Relaxed structures: Fm-3m PbF2(111) on R-3m Bi2GeTe4(0001)

1 cell of PbF2(111) on 1 of Bi2GeTe4(0001), with [1-10] along [1-210]; the film is strained by +4.0% and +4.0% in the plane and −4.0% along its normal. The learned potential PET-MAD placed the film on the substrate, for up to three pairs of terminations. DFT then relaxed up to 6 Å on each side of the interface, with the rest of the substrate held and the rest of the film rigid, and the same atoms of each slab alone.

The interface (4 Bi, 12 F, 2 Ge, 6 Pb and 8 Te atoms), relaxed in r2SCAN+rVV10:
32
Lattice="4.3326 0 0 -2.1663 3.7521 0 0 0 60.48" pbc="T T F"
Te 2.169 1.252 7.773
Bi 0.006 0.002 9.516
Te 0.002 2.503 11.624
Ge 2.166 1.251 13.261
Te 0 0 14.908
Bi 0 2.501 17.001
Te 2.166 1.251 18.746
Te 0 0 21.868
Bi 0 2.501 23.613
Te 2.166 1.251 25.706
Ge 0 0 27.353
Te 0.013 2.497 29.013
Bi 2.164 1.256 31.114
Te -2.155 3.75 32.86
F 0.005 2.51 35.483
Pb 2.167 1.253 35.933
F 0.009 0.009 36.746
F 2.168 1.253 38.299
Pb 0.002 0.004 39.148
F 0.003 2.504 39.917
F 0.005 0.003 41.654
Pb 0.004 2.506 42.419
F 2.169 1.254 43.183
F 0.005 2.504 44.92
Pb 2.17 1.255 45.685
F 0.003 0.003 46.449
F 2.171 1.253 48.186
Pb -0.003 0.01 48.976
F 0.005 2.507 49.846
F 0.021 0.012 51.372
Pb -0.017 2.507 52.213
F 2.184 1.266 52.66

The strained slab of Fm-3m PbF2(111) alone (12 F and 6 Pb atoms), relaxed in r2SCAN+rVV10:
18
Lattice="4.3326 0 0 -2.1663 3.7521 0 0 0 30.24" pbc="T T F"
F 0.023 2.502 6.565
Pb 2.144 1.26 6.991
F -2.136 3.751 7.812
F 2.169 1.256 9.344
Pb 0.004 0.005 10.206
F 0.002 2.506 10.983
F 0.004 0.004 12.72
Pb 0.003 2.507 13.485
F 2.169 1.255 14.25
F 0.004 2.506 15.986
Pb 2.169 1.257 16.751
F 0.002 0.005 17.516
F 2.17 1.255 19.252
Pb -0.004 0.011 20.042
F 0.004 2.509 20.912
F 0.02 0.014 22.439
Pb -0.018 2.508 23.28
F 2.184 1.268 23.726
